Relaxed structures: AgHf on amorphous Al2O3

The learned potential PET-MAD made the oxide and the electrode by melting and quenching. DFT then relaxed the atoms toward forces of 0.1 eV/Å.

A periodic stack of oxide and electrode (Ag31Al58Hf30O87), relaxed in r2SCAN:
206
Lattice="10.5 0 0 0 10.5 0 0 0 26.5868" pbc="T T T"
O 7.634 8.508 0.14
Al 9.979 3.407 0.413
O 1.973 5.991 0.495
O 7.042 5.744 0.684
Al 0.322 6.417 0.666
O 1.26 3.264 1.09
O 4.365 1.834 1.159
O 9.174 1.995 1.238
O 4.22 4.71 1.187
O 2.508 9.696 1.315
O 6.659 3.257 1.384
O 9.941 5 1.37
Al 5.013 0.048 1.459
O 6.792 0.346 1.53
Al 10.036 0.444 1.531
Al 7.341 9.123 1.812
Al 7.555 1.856 1.946
Al 2.877 5.615 1.919
O 0.343 7.732 1.914
Al 4.98 3.275 1.958
O 5.554 8.766 1.969
O 0.905 1.119 2.338
Al 7.059 5.989 2.434
Al 1.893 8.427 2.354
O 9.081 9.691 2.374
O 3.155 7.258 2.623
O 7.837 7.566 2.684
Al 2.489 0.458 2.846
Al 1.358 2.945 2.859
O 4.242 0.166 3.107
Al 9.649 4.794 3.121
Al 4.773 7.76 3.19
Al 9.493 7.981 3.152
O 2.181 4.734 3.302
O 7.924 4.684 3.261
O 5.53 6.164 3.303
O 7.69 1.964 3.663
O 5.403 3.501 3.656
O 1.689 9.552 3.729
O 2.585 2.041 3.754
O 9.893 6.311 3.848
O 10.43 3.405 3.881
Al 7.158 3.528 4.395
Al 4.941 4.93 4.681
O 4.728 8.633 4.742
Al 4.929 10.397 4.724
O 9.936 8.47 4.857
Al 0.44 9.889 4.939
O 6.545 0.171 5.134
O 9.888 0.834 5.147
Al 2.395 5.243 5.103
Al 8.005 1.057 5.299
O 3.851 6.286 5.26
Al 2.98 2.304 5.454
O 3.593 3.935 5.484
O 6.468 4.787 5.532
Al 10.125 6.761 5.536
Al 10.173 2.658 5.587
O 3.693 0.674 5.82
O 8.312 2.907 5.753
O 1.109 5.99 5.925
O 1.397 2.738 6.164
Al 4.529 7.621 6.186
O 1.239 9.982 6.48
O 8.85 6.255 6.635
Al 7.117 5.7 6.892
O 6.085 7.22 6.906
Al 2.872 10.217 7.178
O 3.544 8.537 7.345
Hf 10.343 0.387 7.727
Ag 7.522 0.116 7.96
Hf 8.472 2.826 7.983
Ag 5.156 2.525 8.186
Hf 0.921 3.173 8.194
Ag 3.716 4.918 8.589
Hf 9.333 5.595 8.642
Ag 9.148 8.426 8.626
Hf 6.323 7.537 8.995
Ag 2.376 1.065 9.192
Hf 3.16 7.864 9.409
Hf 5.119 0.021 9.604
Hf 6.666 4.592 9.584
Ag 0.791 9.359 10.165
Ag 9.876 1.251 10.312
Ag 1.452 5.18 10.339
Ag 7.108 1.986 10.38
Hf 7.919 9.585 10.814
Hf 4.032 2.814 10.929
Ag 4.472 5.834 11.058
Ag 9.96 7.142 11.052
Hf 9.279 3.905 11.202
Hf 3.042 10.327 11.646
Ag 1.37 2.488 11.73
Hf 5.228 8.479 11.665
Hf 7.439 6.339 11.794
Hf 1.964 7.505 12.364
Hf 5.7 0.765 12.487
Ag 8.493 1.277 12.764
Ag 5.878 3.877 12.867
Ag 2.731 4.682 12.957
Hf 0.481 10.444 13.035
Ag 8.69 8.623 13.387
Ag 4.641 6.764 13.754
Hf 3.353 1.84 13.937
Hf 9.851 6.099 13.932
Ag 8.506 3.553 14.197
Hf 3.274 9.279 14.405
Hf 0.803 3.389 14.498
Hf 6.449 9.462 14.769
Hf 7.087 5.898 14.925
Ag 0.361 8.561 15.147
Hf 8.989 0.633 15.447
Hf 6.161 2.05 15.393
Hf 2.104 6.386 15.353
Hf 4.481 4.559 15.519
Ag 1.369 0.519 15.807
Hf 5.076 7.485 16.53
Hf 8.345 7.932 16.56
Ag 4.416 0.158 16.654
Ag 2.93 2.492 16.669
Ag 9.483 5.006 16.734
Ag 2.523 8.746 17.301
Ag 0.209 2.522 17.381
Ag 7.992 2.753 17.428
Ag 2.259 4.918 17.604
Ag 6.775 5.356 17.634
Hf 7.05 10.425 17.584
Ag 0.446 7.071 17.718
Ag 10.094 9.917 17.827
Ag 5.272 2.819 18.043
O 2.815 3.726 19.649
O 3.736 8.614 19.61
Al 8.483 4.532 19.826
O 6.824 10.273 19.856
O 6.82 5.062 20.044
O 9.364 8.316 20.154
Al 5.169 9.323 20.234
O 8.278 2.751 20.346
Al 2.407 5.322 20.256
Al 1.736 2.601 20.394
O 1.498 6.909 20.377
O 6.227 7.832 20.36
O 0.247 3.545 20.485
Al 7.766 8.755 20.538
O 0.634 1.125 20.649
Al 7.17 1.416 20.82
Al 5.745 6.16 20.761
O 3.949 6.05 20.927
Al 10.344 7.2 21.03
Al 2.869 7.962 20.975
O 9.483 5.615 21.054
Al 9.721 2.101 21.198
O 5.73 1.969 21.506
O 8.589 0.698 21.738
O 1.92 9.304 21.665
O 2.707 1.855 21.768
O 4.728 9.91 21.775
Al 1.593 0.463 21.959
O 1.849 4.891 22.011
Al 0.084 4.557 22.073
O 7.67 8.704 22.316
Al 4.306 2.264 22.417
O 6.127 6.067 22.557
O 10.088 2.951 22.746
O 4.488 4.007 22.828
Al 3.324 5.506 22.759
O 3.007 7.43 22.796
O 0.163 7.553 22.828
Al 8.439 10.159 23.223
Al 6.679 7.601 23.262
Al 1.55 8.644 23.303
Al 5.206 10.2 23.385
O 0.878 0.015 23.546
Al 6.105 4.486 23.453
O 7.502 3.366 23.551
O 9.865 5.234 23.738
O 6.825 0.23 23.767
O 4.39 1.227 23.935
O 5.296 8.477 23.958
Al 9.509 6.963 24.149
Al 9.311 3.593 24.214
O 9.187 8.97 24.309
O 8.997 1.188 24.446
Al 7.322 1.778 24.399
O 3.363 5.784 24.508
O 7.634 6.889 24.573
Al 3.862 7.533 24.595
O 2.51 8.73 24.938
Al 0.193 0.869 25.002
O 5.828 4.735 25.204
O 0.305 2.81 25.398
O 6.309 2.257 25.708
O 3.518 3.272 25.661
O 1.918 0.972 25.814
Al 4.605 1.745 25.759
O 8.628 3.837 25.887
Al 4.181 5.084 25.916
O 10.056 7.224 25.897
O 4.866 6.98 26.044
Al 9.224 8.834 26.018
Al 6.661 7.053 26.128
Al 1.956 2.706 26.158
Al 2.783 9.984 26.176
O 4.49 10.432 26.261
Al 6.953 4.024 26.396
O 10.181 10.262 26.473

A periodic stack of oxide and electrode (Ag31Al58Hf30O87), relaxed in r2SCAN:
206
Lattice="10.5 0 0 0 10.5 0 0 0 27.3147" pbc="T T T"
O 6.265 3.769 0.07
O 2.721 8.198 0.122
Al 5.954 2.033 0.347
O 3.638 4.565 0.321
O 9.112 5.122 0.292
O 6.38 6.26 0.326
Al 0.516 0.937 0.375
O 4.176 1.614 0.397
Al 3.056 6.373 0.467
Al 3.679 10.28 0.549
Al 3.035 2.942 0.718
Al 7.401 4.927 0.907
O 1.837 10.333 0.869
O 1.261 6.474 0.952
Al 5.865 7.872 1.113
Al 1.337 8.441 1.189
O 9.992 8.533 1.32
Al 10.237 5.789 1.536
O 5.109 9.666 1.482
O 4.326 6.968 1.698
O 10.319 1.655 1.798
O 6.38 1.638 2.018
O 2.485 2.926 2.416
O 8.329 10.149 2.433
Al 6.51 10.346 2.511
O 7.441 4.398 2.571
O 9.031 6.51 2.628
O 6.842 8.098 2.554
O 0.353 4.578 2.681
Al 0.717 2.859 2.752
O 2.162 8.295 2.806
Al 8.693 8.333 2.758
Al 9.46 0.845 3.245
Al 6.735 2.926 3.312
Al 3.548 7.14 3.266
O 2.858 5.545 3.595
Al 3.242 3.812 3.838
O 8.134 1.937 3.876
O 4.962 3.188 3.903
Al 8.202 5.413 3.964
O 0.174 1.984 4.148
O 10.478 9.933 4.133
Al 1.298 8.772 4.243
O 6.216 9.988 4.224
Al 0.943 5.387 4.305
Al 6.456 8.09 4.431
O 8.428 8.235 4.5
O 4.542 7.837 4.597
O 6.739 6.292 4.697
O 1.068 7.113 4.899
O 1.75 3.856 4.978
O 9.724 5.256 4.955
O 7.403 3.967 5.116
O 2.386 9.474 5.417
O 3.434 1.705 5.583
Al 4.942 2.5 5.615
Al 8.188 2.37 5.651
Al 0.734 2.552 5.704
Al 6.945 10.463 5.765
Al 10.259 10.301 5.944
O 8.662 0.524 5.967
O 6.441 1.652 5.978
Al 6.393 5.182 6.097
Al 3.702 8.408 6.09
Al 8.561 8.036 6.226
O 9.682 3.117 6.415
O 4.928 4.089 6.375
O 6.926 8.795 6.363
Al 2.756 0.415 6.526
O 0.992 0.95 6.473
O 10.24 8.645 6.642
Al 1.091 7.293 6.738
Al 9.469 4.926 6.793
O 8.434 6.455 6.912
O 2.792 7.31 7.031
O 4.157 9.791 7.137
O 0.453 5.793 7.415
Hf 5.255 4.115 8.411
Ag 3.166 2.018 8.732
Hf 7.46 6.149 8.743
Ag 7.253 9.326 8.96
Ag 6.271 1.495 9.092
Ag 0.513 2.682 9.054
Hf 4.238 9.812 9.194
Ag 4.525 6.88 9.307
Hf 0.311 5.525 9.475
Hf 8.292 3.552 9.831
Ag 9.031 0.835 9.887
Ag 2.099 8.01 10.296
Ag 2.922 4.542 10.514
Hf 1.534 0.429 10.616
Hf 9.685 8.551 10.602
Hf 5.803 5.017 11.083
Hf 4.487 2.15 11.177
Hf 6.715 7.92 11.278
Hf 8.783 5.881 11.53
Hf 6.69 0.031 11.764
Hf 0.509 3.306 11.882
Ag 3.943 9.74 12.114
Ag 3.992 6.96 12.4
Hf 9.734 0.496 12.552
Hf 7.104 2.843 12.712
Hf 1.27 5.869 12.86
Hf 1.178 8.747 12.942
Hf 4.028 3.951 13.435
Ag 2.083 1.29 13.465
Ag 6.427 5.874 13.691
Hf 8.797 8.205 13.71
Hf 4.901 1.174 14.113
Hf 9.102 4.856 14.161
Hf 5.894 8.607 14.355
Ag 7.654 0.494 14.551
Ag 9.719 2.238 14.823
Ag 3.129 9.195 14.898
Hf 1.511 3.953 15.022
Hf 3.462 6.389 15.181
Hf 0.366 10.157 15.413
Hf 0.332 7.002 15.588
Hf 6.782 3.456 15.659
Hf 7.561 6.484 16.237
Ag 3.993 3.127 16.29
Hf 8.177 9.223 16.584
Ag 5.884 0.606 16.748
Ag 2.99 0.517 16.897
Ag 9.761 4.381 16.852
Ag 5.174 8.282 17.092
Ag 8.441 1.837 17.427
Ag 0.745 2.046 17.36
Ag 2.229 8.188 17.486
Ag 2.119 5.287 17.616
Ag 5.138 5.415 17.62
Ag 9.743 7.02 18.196
Ag 10.451 9.843 18.212
Ag 7.771 4.771 18.547
Hf 5.84 2.713 18.842
Ag 3.042 2.594 18.958
Ag 7.43 0.026 19.178
Ag 4.612 0.128 19.201
O 0.775 2.398 19.875
O 3.596 8.58 20.038
O 6.609 7.133 20.339
O 1.746 5.025 20.517
Al 10.371 1.08 20.58
Al 6.247 5.185 20.623
O 6.054 3.255 20.746
Al 4.959 7.68 20.703
O 0.724 9.906 20.693
O 4.561 5.836 20.942
O 9.703 7.379 21.01
Al 2.263 9.119 21.008
Al 0.636 6.293 21.059
O 9.023 0.196 21.324
Al 0.722 3.5 21.292
Al 3.268 4.666 21.512
Al 7.958 7.067 21.452
O 1.77 7.524 21.726
Al 9.753 9.144 21.737
O 9.987 2.331 21.991
O 5.35 8.934 21.965
O 6.855 0.851 22.114
O 2.274 3.185 22.118
O 0.005 5.034 22.226
O 7.255 5.587 22.217
Al 5.843 2.295 22.36
O 8.111 8.521 22.439
O 2.679 9.985 22.537
Al 8.488 1.56 22.662
O 4.604 3.617 22.741
Al 6.842 9.684 22.676
O 4.501 1.135 23.16
O 7.3 2.997 23.244
O 3.112 5.575 23.158
Al 4.373 9.751 23.237
Al 3.217 2.319 23.315
Al 2.417 7.132 23.309
O 0.079 9.333 23.327
Al 7.261 4.667 23.746
Al 1.479 10.321 23.799
Al 10.443 5.307 23.924
O 3.645 8.178 24.027
Al 4.228 4.654 24.128
O 8.683 0.756 24.207
O 1.748 1.496 24.239
O 0.874 6.801 24.213
O 6.008 9.659 24.253
O 8.772 5.114 24.616
Al 0.179 8.334 24.807
O 3.253 3.388 24.896
O 5.793 4.959 24.89
O 0.511 4.194 25.215
O 1.677 9.243 25.239
Al 1.65 2.862 25.381
Al 8.487 1.202 25.833
Al 3.307 8.333 25.772
O 9.488 7.996 25.928
Al 6.114 9.872 25.977
Al 9.411 4.269 26.076
O 3.958 6.524 26.167
O 4.36 9.722 26.27
O 8.96 2.708 26.433
O 6.756 0.982 26.451
Al 5.23 5.221 26.678
O 9.62 0.153 26.841
O 1.566 2.35 27.075
O 7.096 8.878 27.148
Al 8.944 9 27.192

A periodic stack of oxide and electrode (Ag31Al58Hf30O87), relaxed in r2SCAN:
206
Lattice="10.5 0 0 0 10.5 0 0 0 27.5379" pbc="T T T"
O 4.298 5.061 -0.002
O 10.488 7.061 0.029
O 7.114 3.795 0.225
O 6.184 10.025 0.169
Al 6.091 8.31 0.277
Al 5.427 3.79 0.472
O 0.711 1.356 0.555
Al 1.01 3.1 0.625
O 7.781 7.835 0.746
Al 2.737 5.088 0.85
Al 6.033 0.995 0.976
O 0.715 9.302 1.068
O 4.647 7.935 1.181
Al 8.272 3.206 1.335
O 10.031 3.674 1.431
O 7.712 1.494 1.645
O 2.552 3.401 1.586
Al 0.541 7.601 1.743
O 1.882 6.283 1.839
Al 1.051 0.287 1.975
O 5.173 3.773 2.293
O 4.989 1.133 2.413
O 9.512 6.68 2.379
O 6.358 6.477 2.637
Al 7.906 7.46 2.559
O 2.57 0.682 2.717
Al 3.733 2.529 2.654
Al 9.787 4.956 2.736
O 8.106 4.287 2.757
Al 4.796 7.356 2.793
Al 8.385 0.429 2.927
O 10.178 0.463 3.06
Al 6.428 4.764 3.127
O 7.798 9.233 3.099
Al 4.049 10.412 3.293
O 1.039 7.941 3.523
O 3.799 6.207 3.714
Al 1.955 6.362 3.652
O 4.614 8.806 3.808
O 0.623 5.081 3.897
O 3.276 2.816 4.385
O 8.252 1.101 4.549
O 7.844 7.164 4.61
O 6.626 4.701 4.837
O 4.399 0.411 4.93
Al 10.211 0.49 4.884
Al 7.866 8.886 4.914
Al 0.45 8.376 5.195
O 9.473 9.415 5.257
O 0.277 2.071 5.369
O 2.078 6.453 5.479
O 1.297 9.979 5.486
Al 1.86 2.862 5.552
Al 3.806 6.145 5.583
Al 4.248 1.94 5.69
Al 0.445 5.503 5.737
Al 7.948 5.729 5.653
Al 4.885 9.276 5.669
O 9.26 4.569 5.818
O 6.643 9.855 5.774
Al 7.294 1.107 6.05
O 10.191 7.046 6.068
O 5.915 2.345 6.191
O 4.889 7.459 6.171
O 4.263 4.627 6.291
Al 5.907 4.161 6.351
O 1.136 4.096 6.511
O 2.767 1.788 6.668
Al 9.866 3.057 6.66
Al 2.18 0.044 6.937
O 8.604 1.742 7.094
O 6.925 5.442 7.14
O 3.825 9.741 7.05
Hf 5.881 6.987 7.971
Ag 8.986 7.656 8.166
Ag 6.972 9.438 8.578
Ag 10.491 4.036 8.929
Hf 9.209 1.11 9.118
Hf 3.84 9.825 9.115
Ag 2.965 7.075 9.196
Hf 0.867 9.327 9.251
Hf 1.733 1.801 9.375
Ag 4.941 5.063 9.772
Ag 0.196 6.569 9.966
Ag 4.267 2.507 10.563
Hf 6.264 0.449 10.654
Hf 7.795 5.853 10.673
Ag 7.095 3.176 10.827
Hf 2.241 4.828 10.826
Hf 8.646 8.823 10.811
Hf 5.185 7.815 10.999
Hf 10.084 3.333 11.484
Hf 0.562 0.287 11.669
Hf 2.018 8.109 11.936
Hf 3.67 0.03 12.061
Ag 8.427 1.135 12.287
Ag 2.196 2.592 12.548
Hf 5.147 4.901 12.602
Hf 10.018 6.287 12.71
Ag 5.698 2.027 13.071
Hf 7.204 7.134 13.213
Ag 6.494 9.786 13.168
Ag 2.572 5.527 13.414
Hf 8.04 4.164 13.515
Hf 9.376 9.102 13.928
Hf 4.205 7.994 14.058
Ag 10.455 1.55 14.221
Hf 2.077 10.157 14.509
Hf 0.464 4.276 14.64
Ag 4.842 0.23 15.149
Hf 7.836 1.204 15.114
Hf 1.286 7.456 15.148
Hf 3.162 2.683 15.156
Ag 5.846 3.495 15.315
Ag 6.306 6.131 15.55
Hf 9.136 6.679 15.833
Hf 7.013 8.91 15.993
Hf 3.659 5.528 16.08
Ag 8.682 3.681 16.419
Hf 10.179 9.718 16.556
Ag 0.797 2.083 16.869
Hf 3.152 8.547 17.037
Ag 1.051 4.946 17.313
Ag 3.306 0.85 17.397
Ag 5.98 1.76 17.446
Ag 8.748 1.329 18.026
Ag 6.29 4.457 17.952
Ag 3.428 3.546 18.082
Ag 5.466 7.057 18.061
Ag 0.557 7.533 18.199
Ag 5.762 9.719 18.343
Ag 8.267 8.145 18.467
Ag 9.02 5.424 18.57
Ag 1.268 10.206 18.777
O 3.815 7.28 20.352
O 9.182 2.516 20.488
O 2.314 4.538 20.465
O 5.526 9.844 20.613
Al 2.557 6.198 20.81
O 0.951 7.052 21.038
O 6.296 2.334 21.137
Al 7.845 3.321 21.104
O 7.848 5.15 21.145
Al 9.312 6.378 21.122
O 1.216 1.817 21.196
Al 4.344 8.707 21.178
O 2.796 9.683 21.244
Al 1.205 8.817 21.308
O 10.476 10.087 21.409
Al 6.443 0.52 21.459
Al 9.981 1.371 21.523
O 8.58 7.894 21.527
O 3.59 2.216 21.634
Al 2.091 3.29 21.58
O 8.151 0.394 21.76
Al 2.524 0.793 21.855
Al 5.012 3.091 22.094
O 5.145 4.869 22.179
Al 8.985 9.412 22.155
Al 6.87 5.145 22.614
O 2.737 6.167 22.647
O 9.934 5.91 22.829
O 4.723 8.15 22.874
O 7.589 3.531 22.99
O 5.69 0.281 23.06
Al 1.094 6.693 23.117
O 1.14 8.453 23.107
Al 4.439 6.325 23.212
O 10.081 2.06 23.258
O 2.045 3.426 23.425
O 1.942 0.525 23.508
O 6.419 6.319 23.787
O 4.965 2.877 23.92
O 9.422 9.662 23.879
Al 8.707 2.736 24.146
Al 5.129 9.37 24.24
Al 0.726 9.797 24.227
Al 1.196 1.98 24.293
Al 5.893 1.432 24.372
Al 3.446 3.69 24.55
Al 9.614 5.626 24.577
O 4.023 5.396 24.816
O 6.886 9.037 24.828
O 7.646 1.375 24.85
O 0.792 6.153 24.865
O 9.281 4.039 25.117
Al 7.005 7.283 25.088
Al 8.302 10.167 25.141
O 4.822 0.418 25.309
O 0.378 0.87 25.436
O 4.136 8.3 25.37
O 8.668 6.916 25.519
O 2.76 2.462 25.652
O 1.172 8.988 25.768
Al 4.309 6.465 26.257
Al 2.797 8.768 26.401
Al 3.744 1.192 26.458
Al 1.137 6.231 26.546
O 5.994 7.024 26.506
O 9.199 9.636 26.61
O 2.689 6.99 26.899
Al 0.554 10.348 26.907
Al 9.052 7.9 27.035
O 2.792 10.384 27.109
O 1.439 4.602 27.225
O 4.951 2.115 27.508

A periodic stack of oxide and electrode (Ag31Al58Hf30O87), relaxed in r2SCAN:
206
Lattice="10.5 0 0 0 10.5 0 0 0 27.7869" pbc="T T T"
O 4.587 2.767 0.072
O 7.934 9.577 0.106
Al 3.76 1.196 0.189
O 5.707 7.463 0.331
Al 9.386 5.263 0.391
O 5.003 10.301 0.514
O 8.819 3.529 0.624
Al 2.269 5.616 0.562
Al 9.837 9.564 0.623
Al 6.185 3.158 0.67
Al 4.262 8.579 0.71
O 1.229 9.548 0.711
O 0.561 5.163 0.926
O 9.871 0.784 0.972
O 7.095 1.672 0.956
O 8.261 6.366 0.972
Al 6.694 10.446 0.981
O 2.839 7.166 1.202
Al 1.255 0.822 1.436
Al 6.65 6.37 1.472
O 5.822 4.732 1.574
Al 8.869 2.054 1.691
O 3.132 1.234 1.985
O 2.674 4.549 2.037
O 9.602 8.62 2.08
O 0.53 2.433 2.409
Al 0.947 4.165 2.443
O 4.13 8.883 2.499
Al 4.327 4.701 2.603
O 6.891 9.652 2.607
Al 3.11 7.499 2.91
O 6.972 7.04 3.129
Al 8.137 8.418 3.078
O 0.924 0.019 3.19
O 8.198 2.017 3.273
O 4.365 6.292 3.346
Al 0.3 8.884 3.39
Al 3.806 1.843 3.49
Al 5.351 9.581 3.611
O 4.711 3.408 3.712
O 0.1 4.69 3.812
O 5.247 0.835 3.9
O 1.653 7.795 3.863
Al 0.814 1.581 4.006
Al 7.009 1.383 4.358
Al 5.711 6.846 4.413
O 9.339 8.482 4.426
O 2.37 2.359 4.452
O 5.323 8.432 4.877
O 7.659 0.077 5.27
O 2.451 5.523 5.328
Al 5.327 3.748 5.442
O 6.039 5.407 5.38
O 10.44 1.258 5.453
Al 10.306 4.84 5.496
O 6.682 2.625 5.607
Al 1.687 7.042 5.596
Al 2.499 3.823 5.705
O 10.496 6.558 5.963
Al 9.081 0.332 6.144
O 8.701 4.442 6.129
Al 9.296 7.867 6.097
O 3.99 3.434 6.423
O 0.843 3.615 6.35
Al 7.359 5.558 6.599
O 7.805 7.189 6.586
O 1.929 8.382 6.65
Al 7.848 3.045 6.889
O 9.817 9.388 6.89
Al 0.339 2.087 7.117
O 8.988 1.769 7.321
O 1.387 0.72 7.611
O 6.79 4.25 7.706
Al 0.989 9.422 7.692
Ag 5.061 10.036 8.694
Ag 5.713 7.262 8.809
Ag 2.95 8.014 9.044
Hf 2.274 0.965 9.503
Ag 0.533 3.428 9.545
Ag 9.383 7.824 9.467
Hf 6.116 4.382 9.669
Ag 8.201 1.083 9.808
Ag 8.989 5.143 9.848
Ag 1.207 6.151 10.238
Hf 3.223 3.843 10.389
Hf 5.278 1.693 10.595
Hf 7.087 9.073 10.562
Hf 0.836 9.29 10.789
Hf 4.447 6.591 11.221
Hf 3.955 9.491 11.348
Ag 0.164 1.522 11.385
Ag 7.166 6.065 11.691
Hf 8.054 3.081 11.752
Ag 10.24 4.888 12.369
Ag 2.07 7.506 12.528
Hf 9.422 7.686 12.461
Hf 2.828 1.623 12.605
Hf 5.273 3.806 12.727
Hf 8.602 0.12 12.778
Ag 5.759 0.611 13.029
Ag 2.391 4.603 13.001
Hf 6.463 8.312 13.22
Hf 0.841 10.033 13.766
Hf 10.3 2.539 14.008
Hf 7.66 5.261 14.343
Hf 4.531 6.281 14.343
Ag 7.427 2.368 14.533
Hf 3.698 9.353 14.56
Ag 1.691 7.009 15.085
Ag 4.649 2.036 15.165
Ag 9.244 8.018 15.221
Ag 10.328 5.107 15.353
Ag 6.585 10.242 15.595
Hf 2.005 1.395 15.679
Ag 2.819 4.34 15.767
Hf 9.372 0.324 15.894
Hf 6.487 7.445 16.047
Hf 5.65 4.506 16.503
Hf 1.536 9.221 16.742
Ag 8.821 3.086 16.866
Hf 3.77 7.238 17.152
Hf 4.261 10.232 17.449
Ag 6.344 1.833 17.542
Ag 0.817 3.722 17.661
Hf 8.585 5.917 17.711
Ag 0.934 6.56 17.761
Ag 3.628 2.474 17.914
Ag 9.535 8.656 18.06
Ag 0.67 1.008 18.232
Hf 6.718 8.721 18.465
Ag 3.166 5.037 18.727
Ag 5.755 5.973 18.867
Hf 8.385 0.646 18.998
O 8.927 5.673 19.687
Hf 2.243 9.672 19.824
Ag 5.403 0.239 20.001
Al 10.099 4.295 20.108
Al 10.06 7.063 20.195
O 0.804 8.381 20.657
O 0.521 2.771 20.752
O 0.613 5.609 20.848
O 9.121 0.498 20.93
O 3.185 4.014 20.922
O 2.275 0.775 21.139
Al 4.788 4.867 21.223
O 6.498 5.744 21.232
O 8.682 3.569 21.335
Al 2.236 2.585 21.477
O 8.695 7.851 21.494
Al 9.63 2.082 21.572
Al 2.057 5.335 21.927
Al 9.024 9.545 22.002
Al 7.373 4.443 22.119
O 3.796 6.103 22.101
O 2.98 8.924 22.071
Al 3.766 0.247 22.156
Al 7.261 7.017 22.194
Al 1.293 8.362 22.335
O 5.78 3.681 22.381
O 1.681 3.731 22.819
O 5.913 7.985 22.835
O 3.637 1.985 22.871
Al 4.095 7.673 22.874
O 1.456 6.765 22.982
O 0.04 9.412 23.038
O 7.75 10.048 23.108
O 9.641 1.834 23.299
O 7.859 5.726 23.367
Al 5.245 2.479 23.618
O 4.548 10.136 23.686
Al 6.203 9.536 23.755
O 6.621 1.588 24.192
Al 8.288 1.072 24.339
Al 2.697 3.463 24.261
O 10.248 4.812 24.385
Al 10.348 3.046 24.458
Al 0.962 6.149 24.615
O 3.615 7.82 24.573
O 2.492 5.176 24.71
O 10.062 7.359 24.653
Al 10.357 9.14 24.823
O 4.36 3.33 24.938
Al 8.842 6.054 24.9
O 1.435 2.381 25.031
O 8.906 10.109 25.27
Al 4.074 9.473 25.419
O 8.979 2.43 25.523
O 5.876 9.006 25.527
O 1.351 9.826 25.543
Al 3.341 6.377 25.739
O 5.138 5.953 25.767
O 7.726 7.302 25.792
Al 1.942 0.977 26
O 3.662 0.606 26.092
O 1.626 6.893 26.297
Al 6.042 7.337 26.287
Al 8.365 8.832 26.399
Al 4.795 4.169 26.462
O 8.985 5.109 26.452
Al 8.28 3.514 26.667
O 6.571 3.806 26.835
O 3.418 8.619 26.936
O 10.073 8.586 26.906
Al 1.536 8.584 27.006
O 3.385 5.088 27.148
O 1.926 1.47 27.666
